Relaxed point defects in AlLiCd2Mg4Te8 (I-4m2)

Each is one defect in a periodic cell, named by the atoms that it adds and removes. Nearby atoms may have rearranged, and its site needn't be the most stable one. Unless it was free, the lattice is the bulk crystal's, which may come from another functional.

Sb in place of one Te atom (Al4Cd8Li4Mg16SbTe31, charge +1), loosely relaxed in r2SCAN+rVV10:
64
Lattice="-9.0401 -9.0401 0 9.0401 -9.0401 0 0 0 12.7854" pbc="T T T"
Al 8.996 -9.025 0.001
Li 4.526 -4.744 0.119
Cd -0.033 -13.461 0.324
Cd -0.044 -4.506 0.26
Te 2.454 -13.607 1.511
Te -6.892 -9.014 1.531
Te -2.228 -8.965 1.523
Te 2.148 -9.017 1.532
Te -2.509 -4.486 1.505
Te 6.842 -9.03 1.572
Te 2.352 -4.473 1.62
Te -2.409 -13.57 1.703
Mg 2.239 -11.398 3.113
Mg 2.197 -15.72 3.208
Mg -2.265 -11.307 3.189
Mg 2.184 -6.677 3.204
Mg -2.212 -6.615 3.172
Mg -2.183 -2.337 3.195
Mg 2.134 -2.296 3.231
Mg -2.146 -15.761 3.29
Te 0.01 -11.16 4.655
Te 4.531 -11.331 4.844
Te -0.03 -6.828 4.773
Te 0.067 -15.95 4.884
Te -4.568 -11.308 4.884
Te -4.515 -6.672 4.861
Te 4.515 -6.661 4.874
Te -0.023 -2.044 4.875
Cd -0.069 -13.48 6.118
Li 0.198 -9.041 6.217
Cd -0.008 -4.471 6.201
Al -4.542 -13.513 6.398
Al 4.516 -13.517 6.363
Li -8.837 -8.969 6.566
Cd -4.307 -8.991 6.608
Cd 4.646 -8.995 6.617
Te 2.283 -13.329 7.841
Te -2.357 -13.551 7.921
Te -1.857 -9.137 7.895
Te 2.213 -8.952 7.928
Te -2.37 -4.511 7.938
Te 7.024 -9.008 8.042
Te 2.317 -4.435 7.951
Sb -6.276 -8.867 8.545
Mg 1.708 -15.528 9.386
Mg -2.291 -6.942 9.406
Mg -2.313 -11.222 9.584
Mg 6.702 -11.216 9.601
Mg 2.325 -11.076 9.605
Mg 2.232 -6.798 9.575
Mg 6.559 -6.828 9.61
Mg -6.618 -11.323 9.819
Te -4.841 -7.322 10.574
Te 4.504 -11.532 11.17
Te -0.112 -6.817 11.244
Te 4.39 -6.769 11.222
Te -0.213 -15.806 11.347
Te -4.377 -11.67 11.306
Te 0.004 -11.196 11.271
Te -0.016 -2.172 11.273
Li -4.579 -4.8 12.532
Cd 4.507 -9.159 12.618
Cd -4.554 -9.286 12.661
Al -0.033 -9.007 12.774

Sb in place of one Te atom (Al4Cd8Li4Mg16SbTe31, charge +3), loosely relaxed in r2SCAN+rVV10:
64
Lattice="-9.0401 -9.0401 0 9.0401 -9.0401 0 0 0 12.7854" pbc="T T T"
Al 0.028 -9.055 0.002
Al 0.014 -17.806 0.124
Cd 0.086 -13.311 0.461
Cd 0.148 -4.962 0.488
Te -2.372 -4.491 1.409
Te -2.204 -9.028 1.475
Te -2.417 -13.48 1.599
Te -6.817 -8.982 1.57
Te 2.197 -9.019 1.562
Te 2.534 -4.419 1.646
Te 2.502 -13.558 1.743
Te 6.907 -9.007 1.65
Mg -2.176 -6.666 3.071
Mg -1.993 -2.432 3.133
Mg -1.946 -15.62 3.175
Mg -2.18 -11.315 3.195
Mg 2.224 -11.318 3.249
Mg 2.303 -6.683 3.187
Mg 2.14 -2.234 3.233
Mg 2.19 -15.774 3.281
Te 0.019 -6.913 4.675
Te 4.669 -11.447 4.818
Te 0.003 -11.108 4.814
Te -4.447 -6.699 4.848
Te 4.71 -6.732 4.798
Te -4.534 -11.4 4.893
Te 0.037 -2.066 4.942
Te 0.093 -16.007 5
Li 7.47 -9.012 5.434
Cd -0.046 -4.571 6.096
Cd 0.034 -13.491 6.163
Cd -3.752 -9.054 6.228
Al -4.406 -13.624 6.399
Cd 4.436 -9.093 6.363
Li 0.209 -8.964 6.387
Al -4.459 -4.548 6.448
Te 2.363 -4.831 7.75
Te -2.268 -13.553 7.947
Te 2.356 -13.629 7.906
Te 2.321 -9.188 8.04
Te -2.27 -4.521 7.957
Te -1.847 -9.012 8.121
Te 7.007 -8.98 8.161
Sb -8.28 -9.41 8.583
Mg 2.335 -2.686 9.408
Mg 1.967 -15.923 9.568
Mg -2.258 -11.255 9.614
Mg 2.4 -6.987 9.627
Mg -2.384 -6.816 9.637
Mg 2.424 -11.379 9.669
Mg 6.654 -11.315 9.662
Mg -2.327 -15.716 9.775
Te -4.593 -11.313 10.999
Te -4.737 -6.757 10.973
Te 0.115 -1.742 11.09
Te 0.021 -6.897 11.215
Te 4.567 -11.45 11.331
Te 0.062 -11.223 11.271
Te 4.492 -6.644 11.294
Te -0.075 -15.609 11.464
Cd -4.54 -9.004 12.558
Li -4.484 -13.414 12.669
Cd 4.567 -9.034 12.682
Li -4.624 -4.702 12.677

Sb in place of one Te atom (Al4Cd8Li4Mg16SbTe31, charge +2, atomic moments summing to 0.5 μB), relaxed in r2SCAN+rVV10:
64
Lattice="-9.0401 -9.0401 0 9.0401 -9.0401 0 0 0 12.7854" pbc="T T T"
Al 0.013 -9.042 0.007
Al -9.026 -9.039 0.069
Cd 0.087 -4.617 0.34
Cd 0.09 -13.463 0.353
Te -2.426 -13.508 1.492
Te -2.225 -9.04 1.471
Te -2.425 -4.572 1.488
Te -6.81 -9.044 1.551
Te 2.191 -9.044 1.56
Te 6.898 -9.041 1.636
Te 2.491 -13.564 1.693
Te 2.485 -4.517 1.691
Mg -2.068 -15.632 3.123
Mg -2.183 -11.365 3.13
Mg -2.173 -6.714 3.127
Mg -2.078 -2.45 3.124
Mg 2.201 -15.797 3.207
Mg 2.231 -11.34 3.239
Mg 2.24 -6.744 3.236
Mg 2.184 -2.29 3.209
Te -0.016 -11.129 4.768
Te -0.008 -6.952 4.766
Te 0.042 -15.935 4.864
Te -4.504 -11.396 4.881
Te 4.654 -11.385 4.861
Te -4.495 -6.691 4.883
Te 4.663 -6.701 4.86
Te 0.027 -2.143 4.866
Li 7.646 -9.031 5.524
Cd 0.023 -13.488 6.174
Cd -3.765 -9.047 6.242
Cd 0.024 -4.592 6.171
Li 0.215 -9.039 6.418
Al -4.445 -13.583 6.451
Cd 4.631 -9.044 6.512
Al -4.445 -4.503 6.452
Te 2.365 -13.482 7.885
Te 2.364 -4.593 7.884
Te -2.266 -13.561 7.97
Sb -8.051 -9.026 7.956
Te 2.362 -9.036 8.025
Te -2.266 -4.523 7.97
Te -1.856 -9.042 8.137
Te 7.175 -9.038 8.268
Mg 2.039 -15.828 9.429
Mg 2.052 -2.233 9.415
Mg 2.375 -11.23 9.644
Mg 2.369 -6.842 9.646
Mg -2.331 -11.261 9.654
Mg -2.343 -6.823 9.652
Mg -2.284 -15.744 9.783
Mg -2.272 -2.337 9.778
Te -4.712 -11.331 10.946
Te -4.721 -6.755 10.952
Te 4.529 -11.432 11.275
Te 0.025 -11.23 11.273
Te 0.018 -6.854 11.271
Te 4.52 -6.649 11.281
Te 0.006 -15.841 11.407
Te 0.019 -2.233 11.401
Cd -4.545 -9.045 12.502
Li -4.592 -13.402 12.657
Cd 4.567 -9.043 12.671
Li -4.592 -4.678 12.651

Sb in place of one Te atom (Al8Cd16Li8Mg32SbTe63, charge -1), relaxed in r2SCAN+rVV10:
128
Lattice="-18.0802 0 0 0 -18.0802 0 -9.0401 -9.0401 12.7854" pbc="T T T"
Al -9.046 -18.082 0.012
Al -17.966 -18.081 0.078
Cd -18.054 -13.591 0.209
Cd -9.04 -13.565 0.224
Cd -18.051 -4.473 0.208
Cd -9.039 -4.504 0.224
Te -11.234 -18.083 1.502
Te -6.849 -18.083 1.533
Te -2.18 -18.081 1.539
Te -15.897 -9.039 1.528
Te -11.223 -9.042 1.537
Te -6.854 -9.042 1.533
Te -2.182 -9.04 1.54
Sb -15.865 -18.079 1.632
Te -11.451 -13.567 1.566
Te -6.643 -13.564 1.596
Te -2.391 -13.566 1.568
Te -15.677 -13.526 1.606
Te -15.678 -4.551 1.611
Te -11.45 -4.518 1.566
Te -6.641 -4.521 1.596
Te -2.389 -4.515 1.567
Mg -20.26 -15.755 3.183
Mg -15.913 -15.772 3.155
Mg -11.252 -15.765 3.171
Mg -6.859 -15.758 3.198
Mg -20.275 -11.393 3.184
Mg -15.897 -11.358 3.201
Mg -11.242 -11.393 3.184
Mg -6.852 -11.375 3.198
Mg -20.269 -6.688 3.186
Mg -15.904 -6.721 3.203
Mg -11.237 -6.691 3.187
Mg -6.857 -6.708 3.2
Mg -20.267 -2.327 3.182
Mg -15.91 -2.304 3.156
Mg -11.258 -2.32 3.171
Mg -6.855 -2.327 3.197
Te -18.094 -20.231 4.802
Te -9.059 -20.215 4.776
Te -18.091 -15.922 4.811
Te -9.059 -15.947 4.785
Te -18.093 -11.16 4.79
Te -9.051 -11.176 4.784
Te -18.093 -6.914 4.802
Te -9.05 -6.903 4.794
Te -13.571 -20.432 4.86
Te -4.525 -20.417 4.86
Te -13.57 -15.722 4.855
Te -4.523 -15.741 4.853
Te -13.56 -11.372 4.864
Te -4.522 -11.374 4.861
Te -13.562 -6.703 4.858
Te -4.521 -6.703 4.856
Cd -9.03 -13.564 6.181
Cd -18.075 -13.546 6.184
Cd -18.077 -4.521 6.185
Cd -9.029 -4.51 6.185
Al -13.551 -22.594 6.395
Al -4.522 -22.599 6.394
Li -18.094 -18.08 6.356
Li -9.058 -18.084 6.367
Al -13.551 -13.564 6.394
Al -4.522 -13.563 6.392
Li -18.084 -9.042 6.376
Li -9.051 -9.043 6.374
Cd -22.59 -18.074 6.609
Cd -13.558 -18.073 6.576
Cd -22.597 -9.034 6.63
Cd -13.541 -9.033 6.617
Te -20.421 -22.607 7.931
Te -15.74 -22.606 7.934
Te -11.368 -22.606 7.933
Te -6.702 -22.604 7.931
Te -20.42 -13.559 7.928
Te -15.739 -13.556 7.934
Te -11.368 -13.559 7.931
Te -6.703 -13.561 7.928
Te -20.199 -18.082 7.991
Te -15.96 -18.082 7.957
Te -11.174 -18.082 7.982
Te -6.921 -18.083 7.961
Te -20.192 -9.043 7.977
Te -15.954 -9.042 7.965
Te -11.156 -9.042 7.998
Te -6.925 -9.042 7.972
Mg -24.795 -20.261 9.581
Mg -20.422 -20.275 9.587
Mg -15.754 -20.257 9.574
Mg -11.374 -20.271 9.586
Mg -24.801 -15.903 9.578
Mg -20.417 -15.889 9.585
Mg -15.759 -15.905 9.572
Mg -11.37 -15.892 9.584
Mg -24.79 -11.219 9.606
Mg -20.418 -11.223 9.59
Mg -15.748 -11.217 9.588
Mg -11.358 -11.232 9.605
Mg -24.794 -6.866 9.608
Mg -20.414 -6.862 9.59
Mg -15.753 -6.865 9.585
Mg -11.352 -6.85 9.604
Te -9.045 -24.943 11.244
Te -22.588 -24.762 11.167
Te -13.564 -24.739 11.179
Te -22.608 -20.472 11.189
Te -13.569 -20.466 11.185
Te -18.083 -20.263 11.249
Te -9.044 -20.262 11.249
Te -22.609 -15.689 11.178
Te -13.569 -15.69 11.175
Te -22.589 -11.408 11.173
Te -13.564 -11.42 11.188
Te -18.077 -11.221 11.245
Te -9.045 -11.212 11.236
Te -18.076 -24.938 11.251
Te -18.083 -15.894 11.253
Te -9.044 -15.89 11.253
Cd -22.595 -18.077 12.563
Cd -13.545 -18.074 12.569
Cd -13.519 -9.036 12.598
Li -22.627 -22.633 12.748
Cd -22.778 -9.043 12.662
Li -13.567 -22.607 12.764
Al -18.082 -18.08 12.783
Al -9.041 -18.078 12.777
Li -13.566 -13.558 12.765
Li -22.629 -13.54 12.752

Sb in place of one Te atom (Al8Cd16Li8Mg32SbTe63, atomic moments summing to 0.5 μB), relaxed in r2SCAN+rVV10:
128
Lattice="-18.0802 0 0 0 -18.0802 0 -9.0401 -9.0401 12.7854" pbc="T T T"
Al -18.058 -18.066 0.016
Al -9.032 -18.086 0.013
Li -13.581 -13.592 0
Cd -18.072 -13.558 0.21
Cd -9.032 -13.548 0.225
Cd -18.07 -4.482 0.191
Cd -9.026 -4.518 0.217
Te -6.852 -18.087 1.544
Te -2.211 -18.072 1.523
Te -15.892 -9.038 1.525
Te -11.217 -9.049 1.533
Te -6.849 -9.045 1.529
Te -2.179 -9.043 1.531
Te -15.666 -4.597 1.541
Te -11.2 -18.1 1.573
Sb -15.94 -18.038 1.62
Te -11.44 -13.568 1.576
Te -6.639 -13.568 1.599
Te -2.395 -13.563 1.576
Te -15.691 -13.475 1.6
Te -11.426 -4.525 1.579
Te -6.636 -4.526 1.596
Te -2.386 -4.523 1.566
Mg -15.76 -2.393 3.107
Mg -6.86 -15.753 3.203
Mg -20.26 -15.744 3.187
Mg -15.886 -15.677 3.178
Mg -11.237 -15.735 3.204
Mg -20.271 -11.385 3.187
Mg -11.24 -11.387 3.19
Mg -6.848 -11.376 3.194
Mg -15.901 -11.327 3.224
Mg -20.26 -6.702 3.179
Mg -15.896 -6.726 3.2
Mg -11.224 -6.708 3.189
Mg -6.857 -6.715 3.195
Mg -11.197 -2.365 3.217
Mg -20.253 -2.333 3.161
Mg -6.823 -2.341 3.202
Te -18 -20.184 4.688
Te -9.008 -20.227 4.808
Te -9.048 -15.958 4.802
Te -18.078 -15.922 4.809
Te -9.044 -11.176 4.782
Te -18.103 -11.133 4.809
Te -18.086 -6.879 4.804
Te -9.042 -6.924 4.799
Te -4.514 -6.707 4.847
Te -13.525 -20.421 4.871
Te -4.486 -20.428 4.862
Te -13.565 -15.715 4.864
Te -4.518 -15.742 4.855
Te -13.556 -11.369 4.869
Te -4.519 -11.378 4.862
Te -13.556 -6.7 4.854
Cd -18.05 -4.462 6.147
Cd -9.032 -13.56 6.171
Cd -18.075 -13.524 6.185
Cd -9.014 -4.537 6.186
Li -18.061 -18.095 6.337
Al -13.541 -22.6 6.397
Li -9.045 -18.09 6.382
Al -13.55 -13.551 6.407
Al -4.521 -13.562 6.393
Li -9.056 -9.057 6.382
Li -18.116 -9.005 6.401
Al -22.576 -4.533 6.398
Cd -22.589 -18.074 6.602
Cd -13.553 -18.051 6.602
Cd -22.599 -9.034 6.604
Cd -13.558 -9.027 6.61
Te -20.393 -22.627 7.936
Te -15.739 -22.594 7.92
Te -11.358 -22.6 7.928
Te -6.677 -22.623 7.938
Te -20.42 -13.56 7.938
Te -15.742 -13.558 7.936
Te -11.364 -13.562 7.931
Te -6.702 -13.569 7.929
Te -20.181 -18.109 7.952
Te -15.957 -18.086 7.962
Te -11.161 -18.084 7.984
Te -6.91 -18.097 7.963
Te -20.229 -9.032 8.025
Te -15.969 -9.043 7.964
Te -11.171 -9.042 7.988
Te -6.92 -9.047 7.967
Mg -24.781 -20.273 9.583
Mg -20.414 -20.282 9.579
Mg -15.739 -20.26 9.581
Mg -11.374 -20.268 9.589
Mg -24.801 -15.915 9.573
Mg -20.383 -15.923 9.56
Mg -15.756 -15.905 9.574
Mg -11.363 -15.898 9.586
Mg -24.823 -11.225 9.58
Mg -20.43 -11.227 9.616
Mg -15.748 -11.216 9.584
Mg -11.392 -11.232 9.587
Mg -24.832 -6.88 9.599
Mg -15.782 -6.861 9.569
Mg -11.392 -6.849 9.58
Mg -20.456 -6.867 9.656
Te -22.585 -15.755 11.142
Te -9.085 -24.92 11.233
Te -13.594 -24.719 11.164
Te -22.596 -20.51 11.185
Te -13.561 -20.471 11.193
Te -18.078 -20.267 11.241
Te -9.036 -20.26 11.24
Te -9.038 -15.894 11.247
Te -13.565 -15.687 11.169
Te -22.645 -11.497 11.206
Te -13.575 -11.422 11.199
Te -9.069 -11.209 11.224
Te -18.101 -24.94 11.267
Te -22.678 -24.823 11.276
Te -18.076 -15.901 11.252
Te -18.087 -11.22 11.252
Cd -22.589 -18.119 12.569
Cd -13.547 -18.07 12.558
Cd -22.567 -9.151 12.649
Cd -13.563 -9.018 12.561
Li -13.567 -22.608 12.772
Al -18.074 -18.089 12.782
Al -9.038 -18.079 12.776
Li -22.573 -13.654 12.751
Li -13.563 -13.565 12.768
